Relaxed point defects in Ag2ZnSiTe4 (I-4)

Each is one defect in a periodic cell, named by the atoms that it adds and removes. Nearby atoms may have rearranged, and its site needn't be the most stable one. Unless it was free, the lattice is the bulk crystal's, which may come from another functional.

Ag in place of one Te atom (Ag13Si6Te23Zn6, charge +1), relaxed in r2SCAN:
48
Lattice="-9.5071 3.169 -5.9516 -3.169 9.5071 5.9516 3.169 9.5071 -5.9516" pbc="T T T"
Ag -6.265 9.414 -8.973
Ag -6.38 15.866 -8.913
Te -4.624 11.179 -7.485
Te -8.027 7.836 -7.444
Te -8.036 14.132 -7.45
Zn -6.446 12.479 -6.23
Zn -6.476 6.409 -5.877
Ag -3.124 9.429 -5.939
Zn -6.369 18.976 -5.89
Ag -9.508 22.154 -5.941
Te -1.362 10.993 -4.5
Te -7.814 4.687 -4.392
Te 1.44 7.938 -4.417
Te -4.935 7.997 -4.431
Te -7.739 11.129 -4.362
Te -7.677 17.232 -4.434
Ag -5.791 13.212 -3.583
Si -6.346 3.17 -3.001
Si -6.326 9.501 -2.972
Si 0.019 9.477 -2.99
Si -6.273 15.571 -3.031
Ag -3.19 6.322 -2.947
Ag -2.965 12.51 -2.857
Ag -3.257 19.008 -2.904
Ag -9.577 12.762 -2.837
Te -1.571 14.482 -1.567
Te -4.877 17.172 -1.566
Te -1.498 1.72 -1.522
Te -4.778 4.499 -1.504
Te -7.877 8.11 -1.519
Te -1.586 8.153 -1.529
Te -11.151 10.895 -1.482
Te -4.874 11.034 -1.518
Te -7.979 14.529 -1.396
Ag -5.881 6.663 -0.4
Zn -3.072 3.148 0.008
Ag -0.04 6.453 -0.023
Zn -3.134 9.619 0.044
Ag -6.438 12.758 0.028
Ag -0.053 12.783 -0.013
Zn -3.224 15.889 -0.005
Te -1.725 4.864 1.501
Te -8.109 11.141 1.522
Te -1.723 11.232 1.547
Te -4.604 14.206 1.508
Te -4.569 7.969 1.561
Si -3.162 6.362 2.955
Si -3.191 12.715 2.995

Ag in place of one Te atom (Ag13Si6Te23Zn6, charge +3), relaxed in r2SCAN:
48
Lattice="-9.5071 3.169 -5.9516 -3.169 9.5071 5.9516 3.169 9.5071 -5.9516" pbc="T T T"
Ag -6.339 9.347 -9.059
Si -3.192 12.64 -8.953
Te -4.647 11.053 -7.592
Te -7.99 7.772 -7.487
Te -7.989 14.092 -7.546
Zn -6.634 12.187 -6.443
Ag -9.451 9.618 -5.987
Zn -6.358 19 -5.963
Zn -6.551 6.442 -5.757
Ag -3.184 9.556 -5.821
Te 1.459 7.934 -4.48
Te -1.303 11.006 -4.516
Te -7.682 17.214 -4.525
Te -7.83 4.624 -4.425
Te -4.951 8.008 -4.418
Te -7.808 11.176 -4.385
Ag -9.537 6.357 -3.039
Si 0.015 9.437 -3.03
Si -6.403 9.552 -3.032
Ag -3.259 6.293 -2.936
Ag -9.649 12.764 -2.907
Ag -3.209 19.022 -2.948
Ag -2.881 12.414 -2.781
Si -6.401 15.94 -2.78
Ag -5.396 13.661 -2.341
Te -1.484 1.705 -1.558
Te -7.895 8.104 -1.575
Te -1.562 8.084 -1.573
Te -1.572 14.495 -1.625
Te -4.828 4.469 -1.497
Te -11.165 10.887 -1.53
Te -4.875 10.977 -1.521
Te -8.019 14.513 -1.43
Te -4.836 17.347 -1.427
Ag -5.881 6.689 -0.465
Zn -3.049 3.158 -0.057
Ag -0.036 12.726 -0.148
Zn -3.069 9.549 0.034
Zn -3.205 15.843 0.024
Ag -6.471 12.735 0.113
Te -1.704 4.854 1.423
Te -4.576 7.96 1.515
Te -8.119 11.105 1.507
Te -1.703 11.247 1.466
Te -4.615 14.215 1.522
Si -3.141 6.359 2.869
Si -3.187 12.678 2.951
Ag -3.17 9.46 5.906

Ag in place of one Te atom (Ag13Si6Te23Zn6, charge -1), loosely relaxed in r2SCAN:
48
Lattice="-9.5071 3.169 -5.9516 -3.169 9.5071 5.9516 3.169 9.5071 -5.9516" pbc="T T T"
Ag -6.453 9.332 -9.054
Ag -6.447 15.782 -8.84
Te -4.657 11.061 -7.688
Te -8.069 7.766 -7.407
Te -7.915 13.98 -7.294
Ag -3.205 15.64 -6.055
Zn -5.695 12.731 -5.989
Zn -6.427 18.966 -5.961
Zn -6.398 6.323 -5.926
Ag -9.481 9.642 -5.858
Ag -3.27 9.667 -5.754
Te -7.581 11.128 -4.509
Te -7.765 4.666 -4.378
Te -4.977 7.979 -4.405
Te 1.426 8.017 -4.409
Te -1.339 11.08 -4.381
Te -7.748 17.304 -4.442
Ag -5.056 14.412 -4.333
Ag -3.225 12.679 -3.097
Si -6.3 3.063 -3.049
Ag -3.168 6.339 -3
Si -6.402 9.51 -2.972
Ag -9.4 12.688 -3.013
Si -0.045 15.839 -3.011
Ag -3.217 18.977 -2.976
Si 0.043 9.541 -2.898
Si -6.173 15.925 -2.864
Te -1.51 1.7 -1.552
Te -4.767 4.487 -1.581
Te -11.151 10.93 -1.588
Te -4.846 10.975 -1.561
Te -1.618 14.443 -1.567
Te -7.886 8.04 -1.482
Te -1.555 8.103 -1.514
Te -7.89 14.543 -1.5
Te -4.863 17.483 -1.3
Ag -0.043 12.688 -0.061
Ag -6.367 12.757 -0.063
Zn -3.103 3.146 -0.018
Zn -3.245 9.522 -0.018
Ag -12.632 12.658 -0.001
Zn -3.199 15.95 -0.005
Te -8.054 11.117 1.392
Te -1.732 4.835 1.508
Te -4.685 7.787 1.451
Te -1.769 11.137 1.507
Te -4.569 14.203 1.482
Si -3.178 12.672 2.963

Ag in place of one Te atom (Ag13Si6Te23Zn6, charge -3), relaxed in r2SCAN:
48
Lattice="-9.5071 3.169 -5.9516 -3.169 9.5071 5.9516 3.169 9.5071 -5.9516" pbc="T T T"
Ag -6.785 9.626 -8.783
Ag -6.481 15.902 -8.746
Te -4.686 11.27 -7.629
Te -7.991 13.999 -7.413
Te -8.208 7.726 -7.288
Ag -3.226 9.695 -5.864
Zn -6.39 6.398 -5.826
Ag -9.352 9.953 -5.821
Zn -6.501 18.568 -5.842
Ag -2.812 14.729 -5.682
Zn -4.884 12.601 -5.396
Te -7.323 11.404 -4.622
Ag -5.193 14.991 -4.592
Te 1.328 8.12 -4.518
Te -5.036 8.149 -4.429
Te -1.405 11.221 -4.426
Te -7.759 4.695 -4.328
Te -8.217 17.471 -4.187
Ag -3.395 13.134 -3.361
Ag -3.167 6.531 -3.194
Si -6.228 3.044 -3.13
Ag -9.353 12.623 -3.102
Ag -3.248 18.843 -3.093
Si -0.045 9.653 -2.974
Si -6.586 15.895 -2.933
Si -6.631 9.61 -2.83
Te -4.513 4.416 -1.821
Te -4.71 11.094 -1.727
Te -1.47 1.544 -1.609
Te -1.573 8.147 -1.574
Te -10.992 10.779 -1.572
Te -1.589 14.462 -1.611
Te -8.022 14.456 -1.382
Te -4.983 17.359 -1.442
Te -8.004 7.289 -0.761
Zn -2.968 3.091 -0.06
Zn -3.306 9.59 -0.112
Ag -6.31 12.647 -0.108
Ag -0.048 12.653 -0.082
Zn -3.242 15.931 -0.08
Ag -12.457 12.586 -0.045
Te -4.633 7.684 1.326
Te -8.12 10.992 1.28
Te -1.596 4.894 1.441
Te -1.781 11.094 1.502
Te -4.562 14.18 1.467
Si -3.14 6.34 2.899
Si -3.185 12.628 2.962

Ag in place of one Te atom (Ag13Si6Te23Zn6, charge +2, atomic moments summing to 0.6 μB), loosely relaxed in r2SCAN:
48
Lattice="-9.5071 3.169 -5.9516 -3.169 9.5071 5.9516 3.169 9.5071 -5.9516" pbc="T T T"
Ag -6.297 9.336 -9.038
Te -4.628 11.086 -7.58
Te -8.028 7.809 -7.476
Te -8.021 14.094 -7.507
Zn -6.602 12.223 -6.427
Ag -9.486 9.634 -5.956
Zn -6.372 18.998 -5.93
Zn -6.544 6.42 -5.819
Ag -3.195 9.513 -5.84
Te -1.32 10.988 -4.521
Te -7.658 17.207 -4.499
Te -7.852 4.657 -4.407
Te 1.456 7.923 -4.448
Te -4.973 7.994 -4.427
Te -7.785 11.18 -4.379
Si -6.361 3.153 -3.025
Ag -3.245 6.295 -2.956
Ag -9.565 6.371 -2.999
Si 0.015 9.443 -3.026
Si -6.389 9.537 -3.027
Ag -9.609 12.783 -2.878
Si -6.301 15.78 -2.878
Ag -3.236 19.038 -2.945
Ag -2.8 12.394 -2.732
Ag -5.402 13.508 -2.598
Te -1.491 1.716 -1.552
Te -7.897 8.116 -1.557
Te -1.575 8.092 -1.571
Te -1.562 14.51 -1.567
Te -4.82 4.478 -1.505
Te -11.151 10.902 -1.523
Te -4.861 10.956 -1.515
Te -4.865 17.327 -1.468
Te -8.037 14.56 -1.416
Ag -5.881 6.688 -0.453
Ag -0.038 12.746 -0.083
Zn -3.064 3.151 -0.038
Ag -6.468 12.769 -0.009
Zn -3.237 15.894 0.004
Ag -0.009 18.965 -0.029
Zn -3.066 9.548 0.052
Te -1.728 4.861 1.45
Te -4.578 7.96 1.536
Te -8.107 11.146 1.479
Te -1.716 11.246 1.498
Te -4.626 14.211 1.489
Si -3.153 6.362 2.912
Si -3.202 12.706 2.955

Ag in place of one Te atom (Ag13Si6Te23Zn6, charge -2, atomic moments summing to 0.6 μB), relaxed in r2SCAN:
48
Lattice="-9.5071 3.169 -5.9516 -3.169 9.5071 5.9516 3.169 9.5071 -5.9516" pbc="T T T"
Ag -6.787 9.628 -8.811
Ag -6.456 15.859 -8.69
Te -4.71 11.267 -7.605
Te -8.181 7.721 -7.317
Te -7.99 13.97 -7.342
Zn -6.396 6.334 -5.89
Ag -3.216 9.705 -5.857
Zn -6.496 18.681 -5.89
Ag -9.398 9.85 -5.803
Ag -2.777 14.799 -5.677
Zn -4.914 12.648 -5.408
Te -7.37 11.272 -4.565
Ag -5.155 15.072 -4.626
Te -4.981 8.045 -4.459
Te 1.306 8.131 -4.517
Te -1.426 11.21 -4.382
Te -7.763 4.697 -4.329
Te -8.215 17.526 -4.277
Ag -3.4 13.149 -3.386
Ag -3.105 6.475 -3.161
Si -6.252 3.057 -3.099
Ag -9.374 12.61 -3.09
Ag -3.249 18.867 -3.055
Si -6.598 15.988 -3.004
Si -6.472 9.503 -2.885
Si -0.04 9.641 -2.938
Te -4.521 4.407 -1.798
Te -4.735 11.036 -1.689
Te -1.484 1.562 -1.592
Te -11.038 10.824 -1.583
Te -1.616 14.471 -1.609
Te -1.559 8.128 -1.541
Te -7.97 14.461 -1.47
Te -5.006 17.369 -1.448
Te -7.905 7.518 -0.905
Zn -3.286 9.551 -0.073
Ag -6.344 12.631 -0.1
Ag -0.078 12.657 -0.109
Zn -3.257 15.938 -0.072
Zn -2.995 3.078 -0.027
Ag -12.488 12.611 -0.029
Te -8.127 11.018 1.323
Te -4.653 7.69 1.368
Te -4.565 14.157 1.443
Te -1.618 4.849 1.487
Te -1.777 11.094 1.504
Si -3.152 6.328 2.909
Si -3.19 12.621 2.96

Ag in place of one Zn atom (Ag13Si6Te24Zn5, charge -1), relaxed in r2SCAN:
48
Lattice="-9.5071 3.169 -5.9516 -3.169 9.5071 5.9516 3.169 9.5071 -5.9516" pbc="T T T"
Ag -6.341 12.679 -11.879
Ag -6.35 9.474 -8.965
Te -4.664 11.21 -7.571
Te -7.994 7.763 -7.458
Te -8.049 14.149 -7.53
Zn -6.339 6.33 -5.957
Ag -3.217 9.511 -5.976
Ag -6.356 12.661 -5.964
Zn -0.04 12.68 -5.966
Zn -6.321 18.985 -5.956
Ag -3.135 15.827 -5.894
Te -1.478 11.038 -4.479
Te -7.732 4.674 -4.441
Te -4.944 7.986 -4.44
Te 1.391 8.012 -4.425
Te -7.81 10.971 -4.362
Te -4.875 14.344 -4.373
Te -7.726 17.336 -4.444
Si -6.317 3.106 -3.015
Ag -9.518 6.339 -3.001
Ag -3.18 6.353 -2.968
Si -6.394 9.471 -2.961
Si -0.036 9.565 -2.998
Si -0.001 15.846 -2.965
Si -6.279 15.851 -2.971
Ag -9.516 12.682 -2.94
Ag -3.148 12.683 -2.944
Te -1.524 1.756 -1.505
Te -4.831 4.58 -1.54
Te -7.859 8.016 -1.48
Te -1.517 8.096 -1.524
Te -11.158 10.917 -1.484
Te -4.824 10.897 -1.527
Te -7.846 14.451 -1.523
Te -1.525 14.451 -1.488
Te -4.81 17.301 -1.481
Ag -0.013 6.337 0.02
Zn -3.165 9.51 -0.019
Ag -6.297 12.702 -0.04
Ag -0.009 12.678 -0.003
Zn -3.172 15.877 0.005
Te -8.035 11.15 1.446
Te -1.787 4.819 1.5
Te -4.563 7.877 1.529
Te -1.755 11.157 1.518
Te -4.58 14.209 1.517
Ag -6.339 9.514 2.98
Si -3.172 12.678 2.976

Zn in place of one Te atom (Ag12Si6Te23Zn7, charge -2), loosely relaxed in r2SCAN:
48
Lattice="-9.5071 3.169 -5.9516 -3.169 9.5071 5.9516 3.169 9.5071 -5.9516" pbc="T T T"
Ag -6.413 9.489 -8.965
Si -3.19 12.628 -8.939
Ag -6.44 15.784 -8.734
Te -4.785 11.27 -7.532
Te -8.027 7.752 -7.448
Te -7.998 13.956 -7.3
Ag -3.332 9.565 -5.959
Zn -0.064 12.665 -5.98
Zn -6.395 6.295 -5.921
Zn -6.358 18.926 -5.89
Ag -9.493 22.148 -5.945
Zn -6.19 12.738 -5.701
Ag -3.116 15.597 -5.727
Te -1.523 11.057 -4.476
Zn -5.037 14.414 -4.494
Te -7.814 4.687 -4.372
Te -4.996 7.962 -4.417
Te 1.367 8.01 -4.442
Te -7.778 10.931 -4.388
Te -7.791 17.353 -4.384
Ag -2.656 13.57 -3.944
Ag -3.109 6.365 -3.057
Si -0.041 9.584 -2.979
Ag -9.469 12.699 -2.973
Si -6.276 15.765 -2.999
Si -6.416 9.409 -2.876
Ag -3.205 18.972 -2.931
Te -4.8 10.961 -1.69
Te -4.768 4.593 -1.638
Te -1.515 1.739 -1.522
Te -1.55 8.096 -1.524
Te -11.081 10.921 -1.505
Te -7.904 14.453 -1.465
Te -1.53 14.496 -1.526
Te -4.917 17.342 -1.435
Te -7.823 7.906 -1.313
Zn -3.214 9.582 -0.083
Ag -6.325 12.618 -0.082
Ag 0.009 12.725 -0.06
Ag -0.06 6.323 0.033
Zn -3.211 15.938 -0.044
Te -4.564 14.17 1.443
Te -4.542 7.914 1.491
Te -8.088 11.135 1.488
Te -1.738 11.169 1.48
Te -1.777 4.769 1.562
Si -3.17 12.667 2.946
Si -3.146 6.388 2.986

Zn in place of one Te atom (Ag12Si6Te23Zn7, charge -4), relaxed in r2SCAN:
48
Lattice="-9.5071 3.169 -5.9516 -3.169 9.5071 5.9516 3.169 9.5071 -5.9516" pbc="T T T"
Ag -6.836 9.768 -8.807
Ag -6.371 15.888 -8.571
Te -4.686 11.256 -7.604
Te -8.144 7.726 -7.362
Te -7.555 14.073 -6.831
Ag -3.13 9.514 -6.114
Zn 0.026 12.616 -5.962
Ag -9.428 15.949 -5.996
Zn -6.326 6.346 -5.919
Zn -6.482 18.717 -5.75
Zn -5.627 12.619 -5.558
Ag -2.873 15.019 -5.429
Zn -5.43 14.923 -4.914
Te -4.938 8.089 -4.554
Te 1.24 8.137 -4.584
Te -7.554 11.094 -4.539
Te -1.58 11.157 -4.542
Te -7.783 4.773 -4.342
Te -8.163 17.59 -4.119
Ag -3.727 13.02 -3.744
Ag -3.129 6.521 -3.145
Ag -9.42 12.622 -3.1
Si -6.524 15.892 -3.108
Si -6.29 3.169 -3.03
Si 0.098 9.879 -2.905
Si -6.541 9.376 -2.85
Te -4.755 11.044 -1.787
Te -4.644 4.585 -1.671
Te -1.573 14.328 -1.722
Te -1.486 1.653 -1.559
Te -1.517 8.198 -1.609
Te -4.844 17.222 -1.615
Te -11.005 10.818 -1.522
Te -7.941 14.428 -1.506
Te -7.893 7.487 -0.614
Zn -3.22 9.605 -0.187
Ag -6.281 12.628 -0.116
Zn -3.117 15.828 -0.147
Ag -12.53 12.601 0.013
Ag -0.047 6.551 0.062
Te -4.526 7.774 1.408
Te -8.127 11.134 1.396
Te -1.757 11.159 1.456
Te -4.564 14.2 1.451
Te -1.625 4.761 1.561
Ag -6.349 9.451 2.872
Si -3.189 12.649 2.934
Si -3.108 6.314 2.953

Zn in place of one Te atom (Ag12Si6Te23Zn7, charge -1, atomic moments summing to 0.5 μB), loosely relaxed in r2SCAN:
48
Lattice="-9.5071 3.169 -5.9516 -3.169 9.5071 5.9516 3.169 9.5071 -5.9516" pbc="T T T"
Ag -6.464 9.471 -8.983
Si -3.163 12.61 -8.952
Ag -6.436 15.819 -8.779
Te -4.706 11.17 -7.555
Te -8.04 7.755 -7.42
Te -7.977 13.991 -7.328
Zn 0.019 12.639 -5.964
Zn -6.4 6.301 -5.91
Ag -9.501 9.583 -5.889
Zn -6.039 12.71 -5.869
Zn -6.387 18.949 -5.922
Ag -9.47 22.135 -5.93
Ag -3.265 9.56 -5.84
Ag -3.236 15.554 -5.8
Te 1.352 8.008 -4.454
Te -7.804 4.675 -4.356
Te -4.984 7.955 -4.399
Te -7.675 11.029 -4.411
Te -1.445 11.065 -4.41
Zn -5.159 14.433 -4.434
Te -7.818 17.358 -4.408
Ag -2.812 13.512 -3.944
Ag -3.138 6.36 -3.003
Ag -9.45 12.707 -2.983
Si -6.366 9.468 -2.896
Si -0.016 9.542 -2.941
Si -6.335 15.831 -2.933
Ag -3.214 18.969 -2.948
Te -4.738 11.012 -1.713
Te -4.777 4.539 -1.574
Te -1.571 14.471 -1.568
Te -1.502 1.705 -1.528
Te -1.553 8.104 -1.5
Te -11.111 10.922 -1.538
Te -7.829 7.982 -1.373
Te -7.9 14.453 -1.437
Te -4.911 17.355 -1.416
Zn -3.249 9.589 -0.061
Ag -6.293 12.608 -0.088
Ag -0.027 12.713 -0.059
Zn -3.252 15.889 -0.032
Te -1.743 4.814 1.531
Te -4.613 7.857 1.462
Te -8.08 11.129 1.457
Te -1.754 11.16 1.497
Te -4.595 14.166 1.489
Si -3.167 6.376 2.96
Si -3.172 12.666 2.968

Zn in place of one Te atom (Ag12Si6Te23Zn7, charge -3, atomic moments summing to 0.5 μB), relaxed in r2SCAN:
48
Lattice="-9.5071 3.169 -5.9516 -3.169 9.5071 5.9516 3.169 9.5071 -5.9516" pbc="T T T"
Ag -6.714 9.694 -8.753
Ag -6.425 15.846 -8.7
Te -4.63 11.228 -7.547
Te -8.137 7.728 -7.323
Te -7.866 13.96 -7.251
Zn -6.302 6.369 -5.885
Ag -3.077 9.597 -5.897
Ag -9.499 9.771 -5.888
Zn -6.476 18.688 -5.775
Zn -5.705 12.75 -5.677
Ag -2.808 15.033 -5.5
Zn -5.318 14.964 -4.786
Te -7.549 11.177 -4.55
Te -4.968 8.126 -4.489
Te 1.333 8.087 -4.535
Te -1.441 11.224 -4.389
Te -7.736 4.739 -4.34
Te -8.177 17.507 -4.188
Ag -3.744 13.067 -3.751
Ag -3.181 6.481 -3.153
Ag -9.422 12.646 -3.079
Ag -3.188 18.932 -3.063
Si -6.262 3.108 -3.045
Si -6.505 15.93 -3.032
Si 0.012 9.657 -2.949
Si -6.577 9.467 -2.819
Te -4.732 11.101 -1.803
Te -4.609 4.507 -1.683
Te -1.603 14.394 -1.715
Te -1.466 1.625 -1.565
Te -1.572 8.156 -1.588
Te -11 10.815 -1.528
Te -7.926 14.449 -1.48
Te -4.879 17.303 -1.522
Te -8.022 7.343 -0.673
Zn -3.245 9.663 -0.169
Ag -6.277 12.636 -0.108
Ag 0.008 12.725 -0.119
Zn -3.158 15.852 -0.115
Zn -3.046 3.111 -0.02
Ag -12.489 12.616 0.002
Te -4.543 7.802 1.388
Te -8.106 11.079 1.37
Te -1.624 4.832 1.516
Te -1.757 11.158 1.479
Te -4.565 14.198 1.472
Si -3.122 6.346 2.939
Si -3.175 12.661 2.959

Si in place of one Ag atom (Ag11Si7Te24Zn6, charge +3), relaxed in r2SCAN:
48
Lattice="-9.5071 3.169 -5.9516 -3.169 9.5071 5.9516 3.169 9.5071 -5.9516" pbc="T T T"
Ag -6.28 9.541 -8.943
Si -3.199 12.538 -8.883
Te -7.982 7.824 -7.504
Te -7.931 14.137 -7.462
Te -4.717 11.208 -7.378
Zn -6.302 6.411 -6.119
Ag -9.5 9.543 -5.958
Ag -3.234 9.393 -5.888
Zn -6.364 12.681 -5.899
Ag -9.458 15.853 -5.948
Zn -0.147 12.74 -5.817
Zn -6.249 18.976 -5.814
Te -7.85 4.609 -4.533
Te 1.523 8.05 -4.544
Te -4.919 14.337 -4.454
Te -5.006 7.91 -4.389
Te -7.806 11.044 -4.414
Te -1.485 10.999 -4.437
Te -7.756 17.362 -4.417
Ag -3.165 6.337 -2.968
Ag -9.564 6.36 -3.048
Si -6.39 9.507 -2.979
Si 0.03 9.627 -2.971
Ag -3.251 12.661 -2.983
Si -6.325 15.83 -2.976
Si -0.146 15.876 -3.026
Ag -9.497 12.711 -2.939
Ag -3.128 18.969 -2.911
Te -4.862 4.583 -1.57
Te -7.953 8.085 -1.562
Te -1.446 8.08 -1.609
Te -1.516 14.357 -1.551
Te -4.849 10.908 -1.516
Te -7.822 14.398 -1.495
Te -4.824 17.262 -1.485
Te -1.424 1.671 -1.395
Te -11.237 11.03 -1.436
Zn -3.144 9.493 -0.109
Zn -3.195 15.738 -0.126
Ag -6.382 6.359 -0.042
Si -12.67 12.667 -0.003
Ag -6.265 12.699 0.03
Te -4.628 7.91 1.434
Te -1.691 11.099 1.441
Te -1.784 4.911 1.502
Te -8.01 11.158 1.56
Te -4.529 14.171 1.585
Si -3.014 12.637 2.922

Si in place of one Ag atom (Ag11Si7Te24Zn6, charge +2, atomic moments summing to 0.6 μB), relaxed in r2SCAN:
48
Lattice="-9.5071 3.169 -5.9516 -3.169 9.5071 5.9516 3.169 9.5071 -5.9516" pbc="T T T"
Ag -6.286 9.528 -8.93
Si -3.176 12.586 -8.897
Te -7.983 7.805 -7.489
Te -7.955 14.117 -7.464
Te -4.699 11.23 -7.41
Zn -6.321 6.381 -6.061
Ag -9.493 9.532 -5.952
Ag -3.208 9.428 -5.911
Zn -6.354 12.678 -5.924
Zn -0.108 12.732 -5.87
Ag -9.479 15.839 -5.942
Zn -6.274 18.963 -5.863
Te -7.788 4.63 -4.492
Te 1.447 7.991 -4.473
Te -4.92 14.329 -4.451
Te -4.972 7.936 -4.41
Te -7.782 11.042 -4.419
Te -1.46 11.008 -4.442
Te -7.759 17.354 -4.424
Ag -9.544 6.334 -3.032
Ag -3.159 6.341 -2.965
Si -6.371 9.501 -2.979
Si 0.007 9.576 -2.967
Ag -3.226 12.661 -2.98
Si -6.33 15.83 -2.98
Si -0.076 15.844 -3.006
Ag -9.507 12.705 -2.949
Ag -3.131 18.993 -2.931
Te -7.917 8.069 -1.553
Te -1.485 8.087 -1.555
Te -1.512 1.787 -1.479
Te -4.853 4.602 -1.544
Te -11.156 10.93 -1.478
Te -4.845 10.914 -1.513
Te -7.838 14.408 -1.502
Te -1.516 14.372 -1.539
Te -4.825 17.27 -1.511
Zn -3.164 9.506 -0.063
Zn -3.188 15.787 -0.108
Ag -6.368 6.365 -0.011
Ag -6.299 12.688 0.024
Te -1.763 4.862 1.497
Te -4.597 7.885 1.48
Te -8.04 11.147 1.538
Te -1.73 11.127 1.479
Te -4.555 14.208 1.533
Si -3.09 12.683 2.927
Si -3.185 9.489 5.918

Zn in place of one Ag atom (Ag23Si12Te48Zn13, charge +1), relaxed in r2SCAN:
96
Lattice="-9.5071 -9.5071 -5.9516 -9.5071 9.5071 5.9516 -6.3381 6.3381 -11.9031" pbc="T T T"
Te -14.151 -1.701 -16.392
Ag -15.852 0.011 -14.901
Te -14.214 -4.617 -13.402
Te -14.197 1.74 -13.429
Te -20.561 1.779 -13.423
Zn -15.835 -3.168 -11.885
Ag -19.034 0.027 -11.906
Ag -12.663 0.018 -11.897
Zn -22.181 3.171 -11.871
Zn -15.835 3.166 -11.91
Zn -9.502 3.174 -11.936
Te -10.933 -4.859 -10.354
Te -14.412 -1.515 -10.388
Te -17.259 1.524 -10.4
Te -10.903 1.553 -10.393
Te -20.757 4.819 -10.396
Te -14.428 4.817 -10.39
Te -8.035 4.879 -10.447
Te -17.252 7.871 -10.392
Te -10.944 7.857 -10.391
Ag -12.67 -3.165 -8.915
Si -15.839 0.007 -8.932
Si -9.5 0.008 -8.93
Ag -19.004 3.16 -8.927
Ag -12.669 3.181 -8.932
Ag -6.342 3.171 -8.948
Si -22.206 6.284 -8.926
Si -15.844 6.339 -8.929
Si -9.478 6.399 -8.925
Ag -19.026 9.483 -8.926
Ag -12.69 9.519 -8.919
Te -17.35 -1.422 -7.468
Te -11.02 -1.408 -7.464
Te -14.312 1.42 -7.475
Te -7.978 1.433 -7.477
Te -17.366 4.914 -7.468
Te -10.979 4.925 -7.502
Te -20.703 7.736 -7.479
Te -14.316 7.751 -7.47
Te -17.369 11.253 -7.467
Te -10.976 -7.799 -7.403
Te -7.965 7.789 -7.449
Ag -15.82 -3.17 -5.958
Zn -19.006 0 -5.974
Zn -12.67 0.008 -5.952
Zn -6.324 0.012 -5.96
Ag -15.824 3.173 -5.963
Ag -9.506 3.17 -5.952
Zn -19.03 6.306 -5.954
Zn -12.648 6.341 -5.973
Ag -15.848 9.493 -5.953
Ag -9.506 -3.161 -5.95
Ag -3.174 3.148 -5.932
Te -17.571 1.632 -4.452
Te -14.074 4.695 -4.456
Te -17.617 7.977 -4.454
Te -11.268 -4.675 -4.441
Te -14.104 -1.627 -4.431
Te -7.755 -1.635 -4.447
Te -4.91 1.635 -4.41
Te -11.253 1.654 -4.436
Te -7.747 4.686 -4.436
Te -11.247 7.988 -4.444
Te -14.102 11.022 -4.448
Si -6.348 -3.173 -2.988
Si -12.683 -3.147 -2.972
Ag -15.847 0.006 -2.951
Ag -9.498 0.016 -2.968
Si -18.964 3.147 -2.977
Si -12.666 3.179 -2.976
Si -6.329 3.169 -2.967
Ag -15.832 6.349 -3.003
Ag -9.5 6.336 -2.976
Si -12.668 9.505 -2.982
Ag -3.163 0 -2.94
Te -4.831 -1.754 -1.516
Te -11.146 -1.749 -1.515
Te -14.188 1.752 -1.509
Te -7.854 1.769 -1.496
Te -17.491 4.603 -1.525
Te -11.153 4.599 -1.509
Te -4.787 4.572 -1.511
Te -14.195 8.094 -1.522
Te -11.156 10.931 -1.519
Zn -19.009 0.004 -0.005
Ag -12.658 0.004 -0.001
Ag -6.353 -0.007 -0.008
Zn -15.863 3.167 -0.041
Zn -9.497 3.195 0.008
Zn -3.188 3.165 0.042
Ag -12.712 6.319 0.001
Te -14.454 4.778 1.518
Te -8.086 4.871 1.541
Te -10.958 7.879 1.494
Si -9.561 6.367 2.971
Te -8.041 7.809 4.489
